Relaxed structures from a DFT study of P at the coincidence interface of Ir(111) with Ti-terminated TiN(111)

They can include metastable forms and reference structures, such as a clean host or a free molecule. Learned potentials proposed many of the starting structures, and made any amorphous part.

A slab (Ir95N39PTi52, net moment 8.3 μB), relaxed in r2SCAN with the first 42 atoms held:
187
Lattice="10.8748 0 0 -5.4374 9.4178 0 0 0 33.45" pbc="T T F"
N 9.21 0.513 12.511
N 1.273 1.18 12.511
N 4.221 1.892 12.548
N 7.12 2.71 12.548
N -0.82 3.412 12.482
N 2.065 4.091 12.491
N 4.962 4.812 12.548
N -2.931 5.579 12.491
N -0.003 6.277 12.458
N 2.887 7.002 12.482
N 5.82 7.72 12.511
N -2.076 8.417 12.482
N 0.857 9.162 12.491
Ti 2.953 0.66 13.664
Ti 5.983 1.402 13.664
Ti 8.821 2.228 13.664
Ti 0.802 2.857 13.676
Ti 3.657 3.531 13.664
Ti 6.663 4.481 13.664
Ti -1.256 5.127 13.667
Ti 1.619 5.767 13.667
Ti 4.529 6.525 13.664
Ti -3.367 7.29 13.676
Ti -0.372 7.937 13.667
Ti 2.556 8.684 13.676
Ti 5.435 9.417 13.651
Ir -0.034 1.551 15.805
Ir -1.351 3.859 15.848
Ir -0.003 6.277 15.814
Ir 2.764 6.319 15.848
Ir 4.106 8.614 15.805
Ir -4.081 8.667 15.805
Ir -1.423 8.653 15.848
Ir 8.103 1.493 15.865
Ir 2.675 1.649 15.865
Ir 1.406 3.979 15.853
Ir -2.698 6.206 15.853
Ir 5.525 6.271 15.865
Ir 1.283 8.647 15.853
Ir 5.364 1.596 15.988
Ir 6.804 3.847 15.988
Ir 4.135 3.97 15.988
Ti 2.924 0.725 6.503
Ti 5.852 1.449 6.508
Ti 8.778 2.172 6.503
Ti 0.834 2.896 6.502
Ti 3.762 3.62 6.509
Ti 6.687 4.345 6.508
Ti -1.259 5.067 6.503
Ti 1.672 5.795 6.503
Ti 4.598 6.518 6.503
Ti -3.351 7.243 6.502
Ti -0.424 7.97 6.503
Ti 2.506 8.693 6.502
Ti 5.434 9.417 6.499
N 4.599 0.241 7.615
N 7.526 0.969 7.614
N -0.419 1.69 7.61
N 2.51 2.411 7.615
N 5.434 3.138 7.619
N 8.36 3.863 7.615
N 0.416 4.585 7.61
N 3.343 5.31 7.615
N 6.267 6.034 7.614
N -1.678 6.76 7.61
N 1.252 7.486 7.61
N 4.178 8.21 7.61
N -3.768 8.931 7.61
Ti 9.199 0.485 8.817
Ti 1.255 1.204 8.817
Ti 4.184 1.93 8.829
Ti 7.106 2.66 8.829
Ti -0.842 3.381 8.82
Ti 2.087 4.098 8.818
Ti 5.013 4.825 8.829
Ti -2.935 5.556 8.818
Ti -0.003 6.277 8.812
Ti 2.925 6.998 8.82
Ti 5.85 7.725 8.817
Ti -2.091 8.452 8.82
Ti 0.839 9.177 8.818
N 2.929 0.716 10.066
N 5.856 1.452 10.076
N 8.784 2.179 10.066
N 0.84 2.892 10.06
N 3.763 3.615 10.076
N 6.683 4.346 10.075
N -1.259 5.07 10.054
N 1.67 5.793 10.054
N 4.589 6.518 10.066
N -3.356 7.239 10.06
N -0.421 7.968 10.054
N 2.506 8.7 10.06
N 5.434 9.416 10.063
Ti 4.613 0.233 11.319
Ti 7.543 0.978 11.312
Ti -0.409 1.695 11.296
Ti 2.509 2.392 11.312
Ti 8.36 3.878 11.318
Ti 0.423 4.585 11.31
Ti 3.329 5.301 11.319
Ti 6.251 6.043 11.312
Ti -1.68 6.753 11.309
Ti 1.249 7.491 11.309
Ti 4.168 8.217 11.296
Ti -3.768 8.919 11.296
Ti 5.434 3.138 11.352
Ir 1.343 0.803 18.113
Ir 9.501 0.763 18.112
Ir 0.006 3.151 18.119
Ir -1.344 5.479 18.133
Ir 6.834 5.472 18.149
Ir -2.715 7.832 18.117
Ir -0.027 7.837 18.134
Ir 2.698 7.847 18.118
Ir 5.456 7.848 18.113
Ir 4.032 0.782 18.154
Ir 6.757 0.759 18.152
Ir 5.434 3.138 18.193
Ir 8.176 3.103 18.156
Ir 2.713 3.183 18.15
Ir 1.355 5.516 18.151
Ir 4.093 5.53 18.155
Ir 8.151 0.003 20.344
Ir 9.521 2.338 20.346
Ir 1.359 2.352 20.339
Ir 0.007 4.703 20.347
Ir -1.372 7.055 20.341
Ir 1.353 7.072 20.348
Ir 4.081 7.079 20.341
Ir 6.794 7.059 20.34
Ir -2.739 9.411 20.343
Ir 5.434 9.416 20.332
Ir 6.794 2.344 20.369
Ir 4.069 2.352 20.364
Ir 2.728 4.722 20.362
Ir 5.446 4.711 20.363
Ir 8.162 4.691 20.353
Ir -0.024 9.416 20.354
Ir -1.347 3.926 22.548
Ir -0.005 1.565 22.576
Ir 2.713 1.564 22.577
Ir 5.436 1.563 22.585
Ir 8.156 1.565 22.581
Ir 1.355 3.919 22.575
Ir 4.065 3.929 22.563
Ir 6.8 3.92 22.583
Ir -2.724 6.275 22.57
Ir -0.009 6.279 22.57
Ir 2.717 6.282 22.577
Ir 5.434 6.279 22.576
Ir -4.084 8.631 22.576
Ir -1.366 8.631 22.571
Ir 1.356 8.618 22.551
Ir 4.074 8.634 22.576
Ir 1.354 0.783 24.785
Ir 4.079 0.79 24.791
Ir 6.786 0.8 24.813
Ir 9.513 0.781 24.78
Ir -0.006 3.141 24.77
Ir 2.715 3.146 24.765
Ir 5.423 3.143 24.793
Ir 8.136 3.13 24.81
Ir -1.364 5.479 24.764
Ir 1.35 5.496 24.783
Ir 4.067 5.491 24.767
Ir 6.789 5.482 24.79
Ir -2.725 7.843 24.78
Ir 0 7.849 24.764
Ir 2.707 7.849 24.771
Ir 5.432 7.848 24.786
P 7.079 2.215 26.837
Ir -0.015 4.696 26.947
Ir 2.722 4.704 26.948
Ir 1.358 7.079 26.948
Ir -1.302 2.344 26.969
Ir 4.029 2.347 26.956
Ir 1.388 2.353 26.958
Ir -2.71 4.758 26.962
Ir 5.41 4.752 26.954
Ir 4.084 7.041 26.957
Ir -1.36 7.056 26.953
Ir 6.791 7.058 26.961
Ir -2.724 9.416 26.961
Ir -0.053 9.368 26.961
Ir 2.742 9.385 26.971
Ir 5.434 9.413 26.962
